Relaxed structures from a DFT study of Si2H6 adsorbed on a free monolayer of MoS2, with one top S in 16 missing

They can include metastable forms and reference structures, such as a clean host or a free molecule. Learned potentials proposed many of the starting structures, and made any amorphous part.

A slab (H6Mo16S31Si2), relaxed in r2SCAN+rVV10 with the first atom held:
55
Lattice="12.6927 0 0 -6.3464 10.9922 0 0 0 24" pbc="T T F"
S 1.587 0.916 5.052
S 6.329 9.174 4.997
S 4.749 0.934 5.105
S 7.913 0.933 5.108
S 11.073 0.915 5.055
S -0.016 3.677 5.081
S 3.167 3.673 5.095
S 6.331 3.674 5.107
S 9.493 3.672 5.096
S -1.604 6.427 5.08
S 1.572 6.427 5.081
S 4.766 6.42 5.054
S 7.894 6.42 5.055
S -3.194 9.196 5.052
S -0.015 9.186 5.095
S 3.163 9.197 5.055
Mo -0.016 1.815 6.61
Mo 3.152 1.835 6.649
Mo -1.607 4.592 6.637
Mo 1.575 4.592 6.638
Mo 4.751 4.605 6.649
Mo -0.016 7.348 6.637
Mo -3.217 7.358 6.61
Mo 3.185 7.358 6.61
Mo 6.33 7.4 6.568
Mo -4.826 10.064 6.564
Mo -1.614 10.092 6.647
Mo 4.793 10.062 6.568
Mo 6.33 1.846 6.667
Mo 9.509 1.835 6.65
Mo 7.91 4.604 6.65
Mo 1.583 10.091 6.65
S 1.524 0.854 8.164
S 4.732 0.923 8.214
S 7.928 0.923 8.215
S 11.138 0.856 8.165
S -0.016 3.655 8.177
S 3.153 3.68 8.202
S 6.33 3.692 8.215
S 9.508 3.681 8.203
S -1.622 6.438 8.176
S 1.59 6.438 8.177
S 4.784 6.504 8.164
S 7.876 6.505 8.166
S -3.278 9.174 8.156
S -0.017 9.17 8.203
S 3.247 9.17 8.166
H 6.514 9.195 9.831
H -2.992 7.498 10.885
Si 6.754 8.684 11.206
H 6.127 7.341 11.319
H -2.982 9.849 11.444
Si -3.656 8.549 11.698
H 6.088 9.601 12.167
H -3.493 8.204 13.135

A slab (H6Mo16S31Si2), relaxed in r2SCAN+rVV10 with the first atom held:
55
Lattice="12.6927 0 0 -6.3464 10.9922 0 0 0 24" pbc="T T F"
S 1.587 0.916 5.052
S 6.329 9.175 4.999
S 4.748 0.933 5.106
S 7.913 0.933 5.107
S 11.072 0.915 5.054
S -0.017 3.679 5.081
S 3.167 3.675 5.097
S 6.33 3.675 5.107
S 9.493 3.674 5.096
S -1.605 6.429 5.082
S 1.572 6.429 5.083
S 4.765 6.422 5.057
S 7.894 6.421 5.055
S -3.195 9.197 5.055
S -0.017 9.187 5.098
S 3.162 9.197 5.056
Mo -0.018 1.816 6.608
Mo 3.152 1.837 6.649
Mo 9.509 1.836 6.65
Mo -1.608 4.593 6.639
Mo 1.575 4.592 6.639
Mo 7.91 4.605 6.65
Mo -0.017 7.349 6.64
Mo -3.218 7.359 6.611
Mo 3.184 7.359 6.613
Mo 6.33 7.4 6.57
Mo -4.825 10.063 6.566
Mo 4.792 10.063 6.569
Mo 6.33 1.847 6.666
Mo 4.75 4.606 6.651
Mo -1.616 10.093 6.651
Mo 1.583 10.092 6.651
S 1.521 0.858 8.157
S 4.733 0.926 8.214
S 7.928 0.925 8.215
S 11.138 0.857 8.165
S -0.017 3.655 8.177
S 3.152 3.681 8.204
S 6.33 3.692 8.215
S 9.507 3.682 8.203
S -1.624 6.439 8.179
S 1.59 6.439 8.179
S 4.785 6.506 8.168
S 7.876 6.505 8.166
S -3.28 9.172 8.166
S -0.017 9.171 8.204
S 3.246 9.172 8.167
H 6.395 9.349 9.809
H 3.089 0.241 10.911
Si 6.898 9.316 11.208
H 1.072 1.458 11.447
H 7.706 8.082 11.387
Si 1.838 0.212 11.711
H 5.728 9.253 12.122
H 2.203 0.175 13.152

A slab (H6Mo16S31Si2), relaxed in r2SCAN+rVV10 with the first atom held:
55
Lattice="12.6927 0 0 -6.3464 10.9922 0 0 0 24" pbc="T T F"
S 1.587 0.916 5.052
S 4.759 0.935 5.003
S 7.942 0.943 4.991
S 11.127 0.973 4.992
S 0.007 3.683 5.006
S 3.171 3.677 4.996
S 6.358 3.686 4.99
S 9.533 3.689 4.993
S -1.583 6.436 5.004
S 1.584 6.429 4.995
S 4.74 6.423 4.973
S 7.976 6.43 4.988
S -3.189 9.191 5.049
S -0.005 9.18 4.995
S 3.158 9.167 4.974
S 6.375 9.197 5.087
Mo 6.355 1.856 6.548
Mo 9.529 1.861 6.549
Mo 4.762 4.6 6.539
Mo 7.947 4.601 6.546
Mo 3.17 7.345 6.543
Mo 6.349 7.288 6.532
Mo 1.588 10.097 6.539
Mo 4.711 10.129 6.535
Mo 0.002 1.867 6.578
Mo 3.187 1.864 6.569
Mo -1.58 4.603 6.557
Mo 1.591 4.604 6.555
Mo -3.157 7.342 6.574
Mo 0.006 7.348 6.554
Mo -1.568 10.101 6.567
Mo -4.737 10.107 6.679
S 4.783 0.948 8.118
S 7.94 0.939 8.097
S 11.105 0.936 8.121
S 1.612 1.023 8.149
S 0.004 3.704 8.12
S 3.188 3.704 8.11
S 6.355 3.688 8.098
S 9.524 3.686 8.109
S -1.568 6.425 8.12
S 1.593 6.435 8.107
S 4.754 6.419 8.107
S 7.934 6.43 8.109
S -3.082 9.156 8.148
S 0.025 9.181 8.109
S 3.16 9.18 8.107
Si 6.071 9.02 8.229
H -5.249 9.805 8.358
H 5.933 8.944 9.703
H 8.698 5.17 11.055
H 6.58 6.347 11.11
H -4.038 7.593 11.082
Si 7.989 6.363 11.575
H 8.017 6.352 13.058
